Relaxed surfaces of Fe4AlSi3 (P4/mmm)

Miller indices refer to the conventional cell with roughly a = 3.9 Å, c = 5.6 Å. A slab's termination, or an adsorbate's site, needn't be the most stable one. Unless it was free, the lattice is the bulk crystal's, which may come from another functional.

A (112) slab (4 Al, 16 Fe and 12 Si atoms), relaxed in RPBE:
32
Lattice="5.5837 0 0 0 7.9061 0 0 0 20.1336" pbc="T T F"
Al 0 3.995 6.894
Si 2.792 0.051 7.093
Fe 1.369 1.937 7.104
Fe 4.215 1.937 7.104
Si 2.792 3.917 7.087
Si 0 7.877 7.066
Fe 1.455 5.984 7.165
Fe 4.129 5.984 7.165
Si 0 1.981 9.048
Al 2.792 1.997 9.056
Fe 1.378 4.005 9.119
Fe 4.205 4.005 9.119
Si 2.792 5.942 9.082
Si 0 5.955 9.054
Fe 1.398 7.886 9.094
Fe 4.185 7.886 9.094
Fe 1.394 2.03 11.039
Fe 4.19 2.03 11.039
Fe 1.413 5.911 11.015
Fe 4.17 5.911 11.015
Al 0 0.013 11.078
Si 2.792 0.029 11.086
Si 0 3.974 11.052
Si 2.792 3.961 11.079
Fe 1.423 0.073 13.029
Fe 4.16 0.073 13.029
Si 0 1.959 13.041
Fe 1.337 3.932 12.969
Fe 4.247 3.932 12.969
Si 0 5.999 13.047
Si 2.792 2.04 13.067
Al 2.792 5.921 13.239

A (112) slab with O added as an adsorbate (4 Al, 16 Fe, 1 O and 12 Si atoms), relaxed in RPBE with the first 16 atoms held:
33
Lattice="5.5837 0 0 0 7.9061 0 0 0 20.1336" pbc="T T F"
Al 0 3.995 5.644
Si 2.792 0.051 5.843
Si 2.792 3.917 5.837
Si 0 7.877 5.816
Fe 1.369 1.937 5.854
Fe 4.215 1.937 5.854
Fe 1.455 5.984 5.915
Fe 4.129 5.984 5.915
Si 0 1.981 7.798
Al 2.792 1.997 7.806
Si 2.792 5.942 7.832
Si 0 5.955 7.804
Fe 1.398 7.886 7.844
Fe 4.185 7.886 7.844
Fe 1.378 4.005 7.869
Fe 4.205 4.005 7.869
Si 2.792 0.035 9.797
Fe 1.39 2.008 9.791
Fe 4.194 2.008 9.791
Si 0 3.975 9.761
Si 2.792 3.956 9.809
Fe 1.433 5.921 9.804
Fe 4.151 5.921 9.804
Al 0 7.904 9.835
Si 2.792 2.158 11.715
Fe 1.277 3.918 11.692
Fe 4.307 3.918 11.692
Fe 1.477 0.118 11.832
Fe 4.107 0.118 11.832
Si 0 1.942 11.789
Si 0 5.983 11.784
Al 2.792 5.723 12.082
O 2.792 7.258 12.99

A (112) slab with O added as an adsorbate (4 Al, 16 Fe, 1 O and 12 Si atoms), relaxed in RPBE with the first 16 atoms held:
33
Lattice="5.5837 0 0 0 7.9061 0 0 0 20.1336" pbc="T T F"
Al 0 3.995 5.644
Si 2.792 0.051 5.843
Si 2.792 3.917 5.837
Si 0 7.877 5.816
Fe 1.369 1.937 5.854
Fe 4.215 1.937 5.854
Fe 1.455 5.984 5.915
Fe 4.129 5.984 5.915
Si 0 1.981 7.798
Al 2.792 1.997 7.806
Si 2.792 5.942 7.832
Si 0 5.955 7.804
Fe 1.398 7.886 7.844
Fe 4.185 7.886 7.844
Fe 1.378 4.005 7.869
Fe 4.205 4.005 7.869
Si 0 3.963 9.749
Al 0 0.02 9.825
Si 2.792 0.009 9.805
Fe 1.42 2.015 9.844
Fe 4.164 2.015 9.844
Si 2.792 3.984 9.805
Fe 1.41 5.92 9.765
Fe 4.174 5.92 9.766
Fe 1.248 3.95 11.689
Fe 4.336 3.951 11.69
Si 0 1.924 11.804
Si 2.792 2.286 11.846
Si 0 6.01 11.797
Fe 1.445 7.89 11.817
Fe 4.138 7.889 11.817
Al 2.791 5.796 11.901
O 2.792 0.923 12.862

A (100) slab (2 Al, 8 Fe and 6 Si atoms), relaxed in RPBE with the first 8 atoms held:
16
Lattice="3.9483 0 0 0 5.5972 0 0 0 20.0624" pbc="T T F"
Al 0 0 5.609
Si 0 2.799 5.74
Fe 1.974 1.462 5.895
Fe 1.974 4.136 5.895
Si 1.974 0 7.794
Fe 0 1.445 7.794
Si 1.974 2.799 7.794
Fe 0 4.153 7.794
Fe 1.974 1.45 9.735
Fe 1.974 4.147 9.735
Al 0 0 9.77
Si 0 2.799 9.782
Si 1.974 0 11.709
Fe 0 1.433 11.734
Fe 0 4.164 11.734
Si 1.974 2.799 11.805

A (100) slab with O added as an adsorbate (4 Al, 16 Fe, 1 O and 12 Si atoms), relaxed in RPBE with the first 16 atoms held:
33
Lattice="3.9483 5.5972 0 -3.9483 5.5972 0 0 0 20.0624" pbc="T T F"
Si -1.974 2.799 5.744
Si 1.974 2.799 5.744
Fe 0 1.434 5.818
Fe 0 4.163 5.818
Si -1.974 5.597 5.837
Si 1.974 5.597 5.837
Fe 0 7.031 5.818
Fe 0 9.761 5.818
Al 0 0 7.794
Si 0 2.799 7.794
Fe -1.974 4.153 7.794
Fe 1.974 4.153 7.794
Al 0 5.597 7.794
Fe -1.974 7.042 7.794
Fe 1.974 7.042 7.794
Si 0 8.396 7.794
Si 1.977 2.816 9.722
Fe 0.012 4.151 9.748
Si 1.966 5.597 9.739
Fe 0.012 7.043 9.748
Si 1.977 8.378 9.722
Fe -0.011 1.411 9.786
Si -1.972 5.597 9.786
Fe -0.011 9.783 9.786
Fe -1.962 4.011 11.63
Fe -1.962 7.183 11.63
Fe 1.938 4.243 11.723
Fe 1.938 6.951 11.723
Si 0.02 2.798 11.815
Al -0.158 5.597 11.842
Si 0.02 8.396 11.815
Al -3.701 5.597 12.057
O 2.613 5.597 12.902

A (100) slab with O added as an adsorbate (4 Al, 16 Fe, 1 O and 12 Si atoms), relaxed in RPBE with the first 16 atoms held:
33
Lattice="3.9483 5.5972 0 -3.9483 5.5972 0 0 0 20.0624" pbc="T T F"
Al 0 0 5.609
Al 0 5.597 5.609
Si 0 2.799 5.74
Si 0 8.396 5.74
Fe -1.974 4.136 5.895
Fe 1.974 4.136 5.895
Fe -1.974 7.059 5.895
Fe 1.974 7.059 5.895
Fe 0 1.445 7.794
Si -1.974 2.799 7.794
Si 1.974 2.799 7.794
Fe 0 4.153 7.794
Si -1.974 5.597 7.794
Si 1.974 5.597 7.794
Fe 0 7.042 7.794
Fe 0 9.75 7.794
Fe 1.979 4.126 9.733
Al 0.017 5.597 9.741
Al 3.936 5.597 9.747
Fe 1.979 7.068 9.734
Si 0 2.79 9.765
Fe -1.981 4.176 9.78
Fe -1.981 7.018 9.779
Si 0 8.404 9.766
Si 1.867 5.597 11.633
Fe 0.023 4.104 11.706
Fe 0.023 7.09 11.706
Fe -0.082 1.372 11.768
Si -1.972 2.825 11.812
Si -1.754 5.598 11.761
Si -1.973 8.369 11.811
Fe -0.084 9.821 11.767
O -3.091 5.595 12.82
